Relaxed point defects in SnTi2O6 (P42/mnm)

Each is one defect in a periodic cell, named by the atoms that it adds and removes. Nearby atoms may have rearranged, and its site needn't be the most stable one. Unless it was free, the lattice is the bulk crystal's, which may come from another functional.

F in place of one O atom (FO59Sn10Ti20, charge +1), loosely relaxed in r2SCAN:
90
Lattice="0 4.6531 9.115 9.3062 4.6531 0 -4.6531 9.3062 0" pbc="T T T"
O 1.474 1.466 0.001
O -1.44 3.204 -0.001
O 6.135 6.116 0.001
O -1.467 7.846 0.006
O 3.207 7.853 0.003
Sn -4.641 9.317 0.013
Sn 4.651 9.303 0.001
O 6.096 10.759 0.009
O 3.195 12.508 0.008
Ti 2.438 2.43 1.412
Ti -2.321 6.959 1.52
Ti 2.315 6.977 1.501
Ti 7.008 7.016 1.504
Ti 2.258 11.562 1.47
O 0.946 3.699 1.583
O 5.575 3.703 1.573
O -0.927 5.579 1.578
O 3.723 5.572 1.574
O 8.399 5.591 1.607
O -3.72 8.393 1.609
O 0.921 8.373 1.575
O 5.593 8.375 1.579
O -0.952 10.247 1.582
O 3.71 10.238 1.578
O 3.239 3.237 2.975
Ti 0.019 4.648 3.05
Ti 4.678 4.688 3.042
O 1.396 6.044 2.972
O 6.051 6.036 2.97
O -1.393 7.902 2.98
O 3.262 7.912 2.959
O 7.915 7.915 2.979
Ti 4.647 9.303 3.043
F -3.258 10.7 3.022
O 1.383 10.69 2.972
O 6.043 10.699 2.975
O 3.223 12.532 2.996
Ti 4.517 13.813 3.045
Ti -0.018 9.283 3.05
O 3.781 5.523 4.549
Sn 2.342 6.987 4.535
Sn 6.976 6.975 4.547
O -0.892 10.183 4.548
O 5.527 13.085 4.543
O 3.783 14.838 4.542
O 0.882 3.758 4.552
O -0.868 5.52 4.555
O 0.875 8.433 4.553
O 5.527 8.426 4.55
O 3.769 10.177 4.556
Sn 2.286 11.596 4.572
Sn 6.974 11.622 4.555
Sn -2.257 11.697 4.606
O 0.864 13.073 4.556
Ti -0.021 4.642 6.075
O 1.401 6.045 6.114
O -1.395 7.905 6.127
O 3.257 7.912 6.13
O 7.914 7.913 6.128
Ti -0.008 9.299 6.08
Ti 4.651 9.297 6.063
O -3.249 10.718 6.113
O 6.053 10.696 6.139
O 3.254 12.564 6.125
Ti 0.04 13.974 6.076
Ti 4.658 13.971 6.056
O 1.406 15.359 6.131
O 1.38 10.694 6.16
O -1.372 12.589 6.19
Ti 2.292 6.927 7.543
O 0.927 8.363 7.526
O 5.597 8.373 7.53
O -0.946 10.226 7.537
O 3.734 10.247 7.529
O 8.39 10.239 7.532
O -3.728 13.028 7.538
O 0.944 13.038 7.54
O 5.59 13.035 7.529
O -0.929 14.904 7.537
O 3.73 14.899 7.528
Ti -2.339 11.621 7.614
Ti 2.346 11.643 7.604
Ti 6.976 11.642 7.588
Ti 2.353 16.314 7.598
O 3.227 7.889 9.088
Sn 0.014 9.303 9.112
Sn 4.699 9.34 9.104
O 1.455 10.753 9.112
Sn -0.03 13.943 9.112
O 1.437 15.394 9.1

F in place of one O atom (FO59Sn10Ti20, charge +1), relaxed in HSE06:
90
Lattice="0 4.6531 9.115 9.3062 4.6531 0 -4.6531 9.3062 0" pbc="T T T"
Sn 0.014 4.651 0.002
O -1.466 7.843 0.008
Sn -4.641 9.316 0.014
O 6.1 10.762 0.009
O 3.188 12.501 0.003
Ti 2.441 2.436 1.409
Ti -2.321 6.956 1.518
Ti 2.314 6.981 1.499
Ti 7.008 7.021 1.497
Ti 2.254 11.563 1.469
O 0.946 3.707 1.582
O 5.576 3.709 1.574
O -0.923 5.576 1.582
O 3.727 5.575 1.577
O 8.394 5.583 1.601
O -3.728 8.385 1.603
O 0.919 8.378 1.576
O 5.59 8.377 1.573
O 3.713 10.236 1.575
O -0.946 10.25 1.576
O 3.238 3.233 2.977
Ti 4.682 4.698 3.043
O 1.398 6.049 2.971
O 6.054 6.041 2.969
O -1.396 7.901 2.978
O 3.257 7.912 2.96
O 7.911 7.91 2.976
Ti 4.646 9.303 3.042
F -3.251 10.702 3.024
O 1.388 10.693 2.975
O 6.048 10.698 2.975
O 3.226 12.533 2.998
Ti 4.513 13.809 3.04
Ti 0.019 4.651 3.054
Ti -0.023 9.285 3.052
O 3.784 5.523 4.548
Sn 2.338 6.991 4.536
Sn 6.98 6.976 4.545
O 5.519 13.083 4.541
O 3.782 14.828 4.54
O 0.882 3.762 4.554
O -0.865 5.514 4.559
O 0.864 8.437 4.553
O 5.523 8.43 4.551
O -0.888 10.184 4.551
O 3.778 10.174 4.554
Sn 2.289 11.593 4.577
Sn 6.974 11.623 4.555
Sn -2.252 11.702 4.609
O 0.86 13.074 4.558
Ti -0.023 4.637 6.079
O 1.404 6.047 6.118
O -1.399 7.905 6.128
O 3.252 7.91 6.128
O 7.91 7.907 6.129
Ti -0.009 9.297 6.083
Ti 4.646 9.293 6.064
O -3.243 10.721 6.112
O 6.054 10.697 6.139
O 3.253 12.559 6.126
Ti 0.042 13.975 6.076
Ti 4.659 13.97 6.051
O 1.404 15.361 6.13
O 1.384 10.693 6.158
O -1.375 12.586 6.193
Ti 2.291 6.924 7.545
O 0.925 8.367 7.529
O 5.59 8.372 7.531
O -0.941 10.224 7.541
O 3.734 10.241 7.532
O 8.393 10.235 7.534
O -3.728 13.03 7.542
O 0.942 13.041 7.539
O 5.589 13.038 7.525
O -0.927 14.903 7.538
O 3.732 14.894 7.524
Ti -2.336 11.62 7.618
Ti 2.348 11.642 7.601
Ti 6.974 11.638 7.585
Ti 2.355 16.312 7.599
O 1.479 6.124 9.113
O -1.44 7.851 9.112
O 3.223 7.883 9.095
Sn 4.694 9.34 9.107
O 1.459 10.76 9.112
O 6.133 10.772 9.111
O 3.203 12.502 9.114
Sn -0.027 13.943 9.113
Sn 4.651 13.959 9.11
O 1.442 15.399 9.104

F in place of one O atom (FO59Sn10Ti20, atomic moments summing to 0.9 μB), loosely relaxed in HSE06:
90
Lattice="0 4.6531 9.115 9.3062 4.6531 0 -4.6531 9.3062 0" pbc="T T T"
O -1.468 7.845 0.007
O 3.204 7.841 0
O 6.094 10.766 0.015
O 3.186 12.499 0.002
Sn 4.65 13.952 0.004
Ti 2.378 2.38 1.439
Ti -2.33 6.95 1.517
Ti 2.306 6.972 1.502
Ti 6.981 7.009 1.508
Ti 2.224 11.547 1.463
O 0.916 3.726 1.582
O 5.578 3.701 1.573
O -0.934 5.59 1.58
O 3.725 5.571 1.58
O 8.401 5.582 1.601
O -3.723 8.395 1.606
O 0.93 8.365 1.576
O 5.584 8.379 1.571
O -0.925 10.219 1.582
O 3.709 10.232 1.574
O 3.274 3.267 3.042
Ti 0.022 4.638 3.049
Ti 4.634 4.65 3.046
O 1.403 6.046 2.977
O 6.059 6.045 2.963
O -1.403 7.904 2.986
O 3.257 7.908 2.966
O 7.911 7.912 2.968
Ti -0.052 9.293 3.049
Ti 4.629 9.304 3.047
O 1.39 10.693 2.978
O 6.043 10.704 2.971
O 3.224 12.531 2.999
Ti 4.501 13.81 3.036
F -3.248 10.705 3.067
O 0.878 3.763 4.546
Sn 6.979 6.977 4.537
O 5.529 8.439 4.543
O -0.883 10.18 4.548
O 3.78 10.182 4.545
O 5.52 13.084 4.543
O 3.784 14.828 4.542
O -0.869 5.516 4.553
O 3.801 5.534 4.561
Sn 2.335 6.987 4.552
O 0.864 8.434 4.556
Sn 2.289 11.598 4.581
Sn 6.971 11.616 4.558
Sn -2.24 11.71 4.631
O 0.877 13.086 4.571
Ti 0.037 4.703 6.074
O 1.405 6.042 6.106
O -1.4 7.905 6.128
O 3.264 7.923 6.106
O 7.914 7.901 6.119
Ti 0.012 9.268 6.083
Ti 4.626 9.264 6.068
O -3.238 10.716 6.114
O 6.054 10.709 6.141
O 3.257 12.561 6.126
Ti 0.054 13.999 6.077
Ti 4.67 13.968 6.05
O 1.41 15.367 6.129
O 1.385 10.691 6.157
O -1.371 12.593 6.214
O 0.918 8.375 7.524
O 5.605 8.384 7.516
O -0.947 10.227 7.538
O 8.375 10.226 7.522
O 3.741 10.254 7.52
O -3.74 13.011 7.528
O 0.953 13.037 7.539
O 5.587 13.042 7.528
O -0.909 14.9 7.538
O 3.737 14.895 7.524
Ti -2.329 11.626 7.619
Ti 2.353 11.638 7.599
Ti 6.965 11.623 7.581
Ti 2.392 16.345 7.568
Ti 2.339 6.956 7.655
O 1.438 6.078 9.031
O 3.241 7.904 9.021
O -1.451 7.844 9.114
Sn -0.008 9.307 9.112
Sn 4.681 9.327 9.104
O 1.457 10.757 9.109
O 6.123 10.761 9.111
Sn -0.011 13.93 9.109
Sn 4.645 13.959 9.109
O 1.445 15.397 9.1
